Relaxed structures: Zn0.125Cd0.875Se/Cd0.3125Mg0.6875Se on Zn0.25Cd0.75Se(001)

Each layer is strained to the substrate's lattice, and an alloy is one quasirandom cell.

Bulk Cd0.3125Mg0.6875Se, strained in its (001) plane (5 Cd, 11 Mg and 16 Se atoms), relaxed in r2SCAN+rVV10:
32
Lattice="8.4825 0 0 0 8.4825 0 0 0 11.9548" pbc="T T T"
Mg 4.237 4.262 0.749
Cd 0.006 8.464 0.746
Cd 4.235 8.466 0.723
Cd 0.01 4.249 0.769
Se 2.177 4.243 2.295
Se 6.309 4.3 2.262
Se 6.357 8.434 2.3
Se 2.125 8.479 2.325
Mg 2.119 2.123 3.76
Cd 6.35 2.136 3.789
Mg 2.122 6.358 3.773
Mg 6.361 6.359 3.79
Se 0 6.359 5.236
Se 4.242 6.361 5.242
Se 0.052 2.121 5.293
Se 4.176 2.119 5.305
Mg 4.243 4.26 6.727
Mg 8.472 4.258 6.723
Mg 4.245 8.461 6.726
Mg 8.476 8.463 6.726
Se 6.359 4.245 8.194
Se 2.116 4.303 8.158
Se 2.123 8.424 8.169
Se 6.358 8.476 8.201
Cd 2.141 2.127 9.668
Mg 6.36 2.122 9.656
Mg 2.125 6.36 9.684
Mg 6.358 6.36 9.676
Se 4.24 6.306 11.143
Se 0.002 6.352 11.112
Se 8.438 2.12 11.156
Se 4.302 2.177 11.199

A superlattice of the two layers (29 Cd, 15 Mg, 48 Se and 4 Zn atoms), relaxed in r2SCAN:
96
Lattice="8.4825 0 0 0 8.4825 0 0 0 36.3478" pbc="T T T"
Cd 4.265 0.012 0.781
Zn 8.46 0.031 0.776
Cd 4.268 4.233 0.776
Cd 8.457 4.239 0.757
Se 2.005 0.001 2.174
Se 6.474 0.115 2.266
Se 2.118 4.248 2.284
Se 6.367 4.129 2.373
Cd 2.109 2.093 3.792
Zn 6.388 2.098 3.774
Cd 2.099 6.398 3.79
Cd 6.379 6.392 3.763
Se 4.362 2.105 5.211
Se 8.371 2.118 5.245
Se 4.245 6.367 5.321
Se 8.474 6.36 5.357
Cd 4.259 0.028 6.857
Cd 8.464 0.031 6.866
Cd 4.261 4.206 6.858
Cd 8.465 4.207 6.874
Se 2.12 0.007 8.414
Se 2.116 4.236 8.442
Se 6.36 8.481 8.445
Se 6.367 4.239 8.473
Cd 2.088 2.105 10.013
Cd 6.391 2.102 10.024
Cd 2.086 6.381 10.026
Cd 6.388 6.377 10.031
Se 4.239 2.117 11.532
Se 8.481 2.006 11.641
Se 4.245 6.361 11.565
Se 8.468 6.482 11.675
Cd 4.272 0.017 13.119
Zn 8.458 0.025 13.117
Cd 4.277 4.221 13.107
Cd 8.455 4.227 13.091
Se 2.013 0.008 14.511
Se 6.471 0.112 14.62
Se 2.122 4.232 14.608
Se 6.369 4.124 14.716
Cd 2.12 2.09 16.139
Zn 6.382 2.095 16.125
Cd 2.114 6.391 16.102
Cd 6.372 6.386 16.103
Se 4.363 2.144 17.574
Se 8.376 2.111 17.583
Se 4.238 6.319 17.669
Se 0.007 6.363 17.676
Mg 4.252 4.212 19.13
Cd 4.25 0.018 19.158
Cd 8.478 0.023 19.199
Cd 8.481 4.21 19.195
Se 2.196 4.215 20.69
Se 6.293 4.285 20.683
Se 2.133 0.017 20.76
Se 6.353 8.442 20.756
Mg 2.127 2.134 22.199
Cd 6.349 2.143 22.235
Mg 2.131 6.342 22.165
Mg 6.357 6.344 22.204
Se 0.008 6.354 23.637
Se 0.06 2.126 23.724
Se 4.173 2.123 23.743
Se 4.239 6.358 23.652
Mg 4.246 4.265 25.14
Mg 8.476 4.263 25.138
Mg 4.246 8.457 25.137
Mg 8.478 8.459 25.135
Se 6.359 4.245 26.599
Se 2.121 4.31 26.563
Se 2.126 8.421 26.577
Se 6.357 8.476 26.611
Cd 2.143 2.132 28.071
Mg 6.347 2.126 28.063
Mg 2.135 6.358 28.089
Mg 6.344 6.354 28.076
Se 8.432 2.129 29.549
Se 0 6.353 29.486
Se 4.299 2.187 29.616
Se 4.237 6.288 29.552
Cd 0.008 4.263 31.113
Mg 4.227 4.261 31.139
Cd 0.01 8.46 31.079
Cd 4.228 8.458 31.076
Se 6.322 4.318 32.629
Se 6.363 8.412 32.627
Se 2.151 4.262 32.678
Se 2.116 8.465 32.675
Mg 2.088 2.113 34.095
Cd 6.38 2.117 34.102
Mg 2.091 6.375 34.17
Mg 6.384 6.375 34.16
Se 4.181 2.123 35.55
Se 0.044 2.015 35.648
Se 4.252 6.363 35.562
Se 8.463 6.485 35.666
